Relaxed structures: amorphous Fe68P14Mo12C6

A learned potential made each cell by melting and quenching, and DFT then relaxed it at 0 K.

A cell of the glass, with its volume free (6 C, 68 Fe, 12 Mo and 14 P atoms), relaxed in r2SCAN:
100
Lattice="10.692 0 0 0 10.692 0 0 0 10.692" pbc="T T T"
Fe 6.588 9.44 0.111
C 6.873 3.022 0.293
P 2.581 3.213 0.282
Fe 4.132 9.651 0.38
Mo 5.172 1.632 0.505
Mo 2.327 7.478 0.671
P 8.409 6.264 0.819
Fe 3.675 5.155 0.976
Fe 10.301 7.512 1.119
Fe 1.314 9.937 1.055
Fe 0.322 3.609 1.314
Fe 5.074 7.22 1.508
Fe 5.814 3.976 1.644
P 7.992 10.39 1.561
Mo 9.893 1.276 1.793
Fe 8.499 3.875 1.811
P 1.211 5.698 1.988
Fe 3.269 0.663 2.085
Fe 7.121 1.754 2.08
Fe 7.742 8.147 2.34
Fe 3.384 8.836 2.537
Fe 10.083 9.498 2.624
Mo 5.679 10.235 2.559
P 1.349 1.647 2.703
Fe 2.777 3.482 2.69
Fe 9.684 5.88 2.735
Fe 7.017 5.81 2.822
Fe 3.063 6.437 3.006
Fe 1.006 7.781 3.103
Fe 4.823 2.132 3.205
Fe 4.711 4.965 3.443
P 8.671 2.387 3.569
Fe 1.753 10.204 3.642
Fe 8.238 0.108 3.779
Fe 0.103 3.334 3.791
Fe 5.282 7.63 3.813
Fe 6.653 3.538 3.942
Fe 10.549 0.868 4.401
P 9.088 8.768 4.444
Fe 8.761 4.56 4.544
Mo 4.233 10.274 4.632
Fe 7.941 6.876 4.699
Mo 2.024 4.968 4.79
C 4.047 6.36 4.847
Fe 2.393 1.876 4.907
Fe 2.722 7.979 4.861
Fe 6.822 9.116 4.919
Fe 6.418 1.173 5.023
C 4.377 1.544 5.032
Fe 10.549 6.554 4.968
Fe 0.445 9.164 5.3
Fe 4.41 3.482 5.36
C 0.019 4.615 5.417
Mo 5.985 5.689 5.622
Fe 8.839 2.125 5.712
Fe 4.88 8.125 6.185
Fe 8.709 10.35 6.279
Fe 0.376 2.79 6.357
P 0.411 0.455 6.527
Fe 6.842 3.435 6.471
P 1.252 7.537 6.596
Fe 9.383 7.94 6.61
Fe 8.854 5.475 6.69
Mo 3.252 5.997 6.779
Fe 6 10.204 6.918
Fe 4.639 1.683 6.959
Fe 2.586 3.357 7.121
P 7.37 1.394 7.219
Fe 7.208 7.561 7.162
Mo 0.577 5.172 7.425
Fe 4.838 4.194 7.748
Fe 2.277 0.964 7.835
P 5.359 6.497 7.918
Fe 0.307 9.306 7.919
Fe 8.992 3.293 8.011
Fe 9.64 0.948 8.245
Fe 7.12 5.144 8.23
Fe 1.795 7.099 8.693
Fe 5.363 8.7 8.696
Fe 7.181 0.189 8.996
Fe 4.654 0.263 8.954
Fe 6.457 2.603 8.96
P 7.819 8.727 8.951
Fe 3.809 2.578 9.141
C 10.021 4.717 9.054
Mo 9.382 6.854 9.13
Fe 2.579 9.432 9.249
Mo 0.762 3.082 9.288
Fe 2.772 4.874 9.275
Fe 4.074 6.862 9.714
Fe 6.76 6.853 10.041
P 0.538 8.367 9.996
Fe 8.364 4.344 10.13
Fe 5.518 4.591 10.054
P 0.187 0.95 10.265
Fe 2.546 0.909 10.364
Fe 8.419 1.901 10.403
Fe 0.594 5.544 10.37
Mo 9.394 9.819 10.411
C 5.238 8.127 10.561

A cell of the glass, with its volume free (6 C, 68 Fe, 12 Mo and 14 P atoms), relaxed in r2SCAN:
100
Lattice="10.6487 0 0 0 10.6487 0 0 0 10.6487" pbc="T T T"
Mo 5.882 3.673 0.004
Mo 0.456 2.547 0.247
Fe 8.43 8.346 0.431
Mo 4.577 10.103 0.427
Fe 7.253 5.866 0.628
Fe 2.284 0.923 0.781
Fe 3.125 4.619 0.781
Fe 6.007 7.897 0.848
Fe 1.771 9.158 0.888
Mo 8.507 2.251 1.07
Fe 3.641 7.364 1.204
Fe 10.208 10.637 1.289
Fe 4.849 1.776 1.378
C 8.356 4.387 1.461
Fe 9.433 6.214 1.487
Mo 7.361 10.477 1.6
Fe 5.3 5.643 1.914
Fe 1.298 6.542 1.892
P 1.119 4.119 1.97
P 10.445 8.519 2.064
C 5.478 0.179 2.344
C 9.004 0.875 2.554
P 4.648 3.643 2.716
Fe 6.926 3.881 2.678
Fe 7.762 7.909 2.661
Mo 2.627 2.327 2.82
Fe 3.655 10.366 2.804
Fe 10.628 2.068 2.851
Fe 1.284 10.563 3.04
Fe 9.362 4.304 3.16
Fe 5.009 7.574 3.186
Fe 2.417 8.158 3.231
Fe 3.16 5.511 3.279
Fe 10.23 7.055 3.701
Fe 6.318 9.645 3.723
Mo 5.58 1.705 3.888
Fe 8.286 2.146 3.867
Fe 7.501 5.848 3.957
Mo 9.478 10.111 4.001
Fe 1.08 4.105 4.21
Fe 5.351 5.108 4.636
P 4.238 9.211 4.667
P 8.446 7.678 4.854
P 7.454 0.513 5.052
Fe 3.272 0.622 5.066
Fe 3.364 3.042 5.097
Fe 1.393 6.222 5.13
Mo 0.891 1.488 5.228
P 9.88 3.294 5.245
Fe 1.464 9.346 5.161
Fe 3.618 7.194 5.268
Fe 6.162 7.74 5.332
Fe 9.701 5.547 5.519
Fe 7.332 3.933 5.674
P 3.417 5.091 5.867
Fe 5.591 10.424 6.075
Fe 10.228 8.068 6.152
Fe 8.053 9.348 6.169
P 5.139 2.005 6.282
Fe 8.859 1.698 6.413
Fe 1.51 4 6.682
P 1.796 7.719 6.68
Fe 8.038 6.663 7.022
Fe 3.712 9.092 6.968
Fe 10.219 10.455 7.016
P 1.839 0.073 7.054
Fe 5.38 6.398 7.176
Fe 3.11 1.855 7.363
Fe 9.075 4.084 7.375
P 6.325 8.743 7.557
Mo 4.619 3.962 7.695
Fe 3.02 6.259 7.754
Fe 7.604 0.238 7.875
Fe 6.8 2.543 7.901
Mo 0.275 6.238 7.951
Fe 0.817 1.867 8.134
Fe 5.086 0.251 8.386
Fe 1.147 8.849 8.434
Mo 9.091 8.687 8.545
Fe 7.031 4.908 8.568
P 0.088 3.876 8.845
Fe 9.123 1.97 8.999
Fe 2.308 4.278 9.034
Fe 4.474 8.179 9.103
Fe 6.798 7.212 9.223
Fe 2.783 10.478 9.182
Fe 8.982 6.345 9.494
C 7.551 3.017 9.637
Fe 0.323 0.039 9.681
C 4.108 3.982 9.713
Fe 6.674 9.525 9.728
Fe 3.862 1.99 9.815
Fe 4.812 5.909 9.908
Fe 2.252 6.912 9.942
Fe 6.594 1.245 10.094
P 8.71 10.624 10.094
Fe 8.931 4.238 10.248
C 3.172 8.733 10.345
Fe 0.067 7.77 10.446
Fe 0.578 5.259 10.608

A cell of the glass, with its volume free (6 C, 68 Fe, 12 Mo and 14 P atoms), relaxed in r2SCAN:
100
Lattice="10.6272 0 0 0 10.6272 0 0 0 10.6272" pbc="T T T"
Fe 8.67 0.074 0.032
P 10.038 5.007 0.118
Mo 7.455 4.331 0.307
Fe 0.12 7.335 0.346
Fe 4.641 5.325 0.364
Fe 3.337 9.603 0.39
Fe 2.242 1.285 0.63
Fe 6.43 1.698 0.656
Mo 6.007 9.638 0.688
P 8.617 2.19 0.852
Fe 6.561 6.973 0.859
P 2.633 4.512 1.207
Fe 8.745 8.689 1.242
Fe 2.825 7.14 1.282
P 4.477 0.763 1.451
Fe 4.628 3.14 1.649
Fe 8.955 6.265 1.892
Mo 10.502 0.833 2.014
Fe 9.749 3.765 1.98
Fe 1.467 9.582 1.998
Fe 0.921 5.754 2.184
C 6.015 8.306 2.254
Fe 8.036 0.505 2.376
Fe 6.293 4.964 2.362
Fe 1.367 3.035 2.477
P 0.067 7.895 2.572
Fe 7.457 2.887 2.692
Fe 4.784 6.859 2.676
Fe 2.837 1.243 2.993
Mo 4.29 9.439 2.982
Fe 3.267 4.994 3.354
Fe 7.306 7.105 3.444
Fe 2.187 7.644 3.485
Fe 6.877 9.479 3.474
Mo 5.616 1.366 3.59
C 5.763 3.487 3.568
Fe 8.378 4.838 3.841
Fe 9.236 9.246 3.792
C 9.527 0.592 3.856
P 0.121 4.548 3.914
P 2.28 9.937 4.177
Fe 0.885 1.001 4.369
Fe 9.664 2.534 4.395
Fe 9.747 6.807 4.368
Fe 5.606 5.36 4.647
Fe 7.809 0.774 4.822
P 3.742 6.754 4.827
Fe 4.421 3.153 4.969
Fe 1.94 3.341 4.952
Fe 5.643 7.952 5.033
Fe 1.458 6.001 5.181
Fe 0.665 8.708 5.171
Fe 3.662 0.826 5.269
Fe 7.142 3.324 5.253
P 5.808 10.201 5.333
Fe 3.294 8.702 5.772
Fe 9.849 0.065 5.881
Fe 7.612 5.954 5.907
Mo 7.901 8.545 5.959
Mo 9.972 4.595 6.191
Fe 3.491 5.026 6.167
Fe 1.736 0.076 6.501
Fe 0.601 2.211 6.642
Fe 10.141 7.392 6.728
Mo 5.804 1.636 6.798
Fe 8.718 2.246 6.767
Fe 5.723 4.486 6.989
C 0.732 5.917 7
Fe 5.107 6.922 7.066
Fe 7.741 10.563 7.155
Fe 3.559 2.976 7.39
Mo 5.038 9.475 7.545
P 3.591 0.771 7.616
C 7.025 3.037 7.617
Mo 2.343 7.16 7.623
P 0.503 9.219 7.579
Fe 1.674 4.385 7.76
P 8.21 6.965 7.883
Fe 8.062 4.58 8.059
Fe 10.086 0.667 8.372
P 3.991 5.291 8.543
Fe 10.254 3.455 8.625
Fe 10.383 5.97 8.706
Fe 2.504 9.826 8.725
Fe 1.692 1.717 8.821
C 8.234 10.379 8.894
Fe 8.197 2.119 9.147
Fe 6.319 5.995 9.071
Fe 9.408 8.75 9.056
Fe 6.456 0.477 9.18
Fe 6.924 8.572 9.154
Mo 5.691 3.285 9.298
Mo 4.398 7.688 9.64
Fe 4.26 1.065 9.785
Fe 3.028 3.435 9.855
P 1.94 8.039 9.903
Fe 1.947 5.701 9.971
Fe 8.48 6.657 10.101
Fe 0.576 10.085 10.344
Fe 0.079 2.264 10.595

A cell of the glass, with its volume free (6 C, 68 Fe, 12 Mo and 14 P atoms), relaxed in r2SCAN:
100
Lattice="10.6558 0 0 0 10.6558 0 0 0 10.6558" pbc="T T T"
Fe 6.282 6.359 0.423
Fe 0.418 6.935 0.383
Fe 4.713 4.551 0.461
Mo 5.047 8.567 0.513
C 0.892 2.137 0.572
Fe 2.257 4.946 0.586
Fe 8.096 8.351 0.743
C 2.306 6.798 0.861
Mo 2.457 8.797 1.027
Mo 2.959 2.564 1.146
Fe 9.316 2.842 1.051
Fe 5.503 2.194 1.605
Fe 9.098 10.589 1.629
Fe 0.894 0.484 1.68
Fe 6.977 4.157 1.716
P 10.21 5.244 1.666
Fe 6.702 10.078 1.867
Fe 3.937 6.477 2.039
Fe 3.677 0.4 2.094
Fe 0.774 3.453 2.139
Fe 8.217 6.338 2.139
Fe 0.085 8.443 2.314
Fe 6.204 7.599 2.527
Fe 1.367 6.224 2.682
P 4.864 4.412 2.763
Fe 7.551 1.812 2.858
Fe 4.371 8.998 3.143
Fe 9.916 1.829 3.232
Fe 8.891 4.074 3.177
Fe 8.522 8.499 3.35
P 5.617 0.498 3.467
Fe 1.864 1.614 3.548
Fe 2.689 4.173 3.482
P 10.412 10.275 3.618
P 2.642 7.695 3.735
Fe 2.009 9.841 3.675
Fe 4.412 2.417 3.906
Fe 9.883 6.291 3.985
Fe 6.531 3.795 4.265
Fe 4.672 6.48 4.491
P 6.988 7.014 4.47
Fe 8.319 10.623 4.575
Fe 6.207 9.188 4.704
Mo 0.32 3.825 4.768
Fe 3.79 0.251 4.931
Fe 0.444 8.158 4.963
Fe 8.467 2.486 5.195
Fe 2.058 6.031 5.164
P 8.543 4.792 5.428
Fe 6.462 1.142 5.516
C 2.28 4.177 5.463
Mo 10.607 1.195 5.616
Mo 2.406 2.228 5.909
Fe 4.285 4.369 5.904
Fe 8.522 7.818 5.892
Mo 3.467 8.464 5.916
Fe 6.435 5.528 6.092
Fe 10.374 5.984 6.312
Fe 1.566 10.051 6.286
P 9.506 9.962 6.6
P 5.169 10.095 6.606
Fe 4.679 1.964 6.775
Fe 5.921 7.638 6.787
Fe 9.786 3.661 7.026
P 1.549 7.184 7.026
Mo 6.885 3.345 7.11
Fe 7.341 9.626 7.074
Fe 1.716 4.531 7.37
Fe 3.628 6.384 7.497
Fe 10.21 8.11 7.578
Fe 8.661 1.289 7.667
Fe 3.344 0.072 7.838
Fe 8.301 5.765 7.816
Fe 0.614 2.185 8.001
Fe 6.212 0.697 8.276
P 2.841 2.374 8.279
Fe 0.336 10.492 8.278
Fe 5.54 5.566 8.506
Fe 4.856 8.813 8.572
Fe 0.07 5.774 8.745
C 7.186 2.366 8.874
Mo 2.061 8.621 8.889
Fe 7.239 7.76 9
Fe 9.052 3.269 9.184
P 3.297 4.69 9.163
Fe 8.783 9.914 9.159
Mo 4.942 2.684 9.329
C 7.205 5.852 9.459
P 9.541 7.701 9.628
C 3.512 9.695 9.906
Fe 0.682 3.655 9.996
Fe 6.947 4.051 10.001
P 6.701 9.835 10.016
Mo 2.189 0.786 10.072
Fe 10.122 1.179 10.144
Fe 3.668 6.776 10.097
Fe 4.77 0.434 10.449
Fe 8.878 5.561 10.483
Mo 7.446 1.39 10.632
Fe 0.106 9.427 10.599
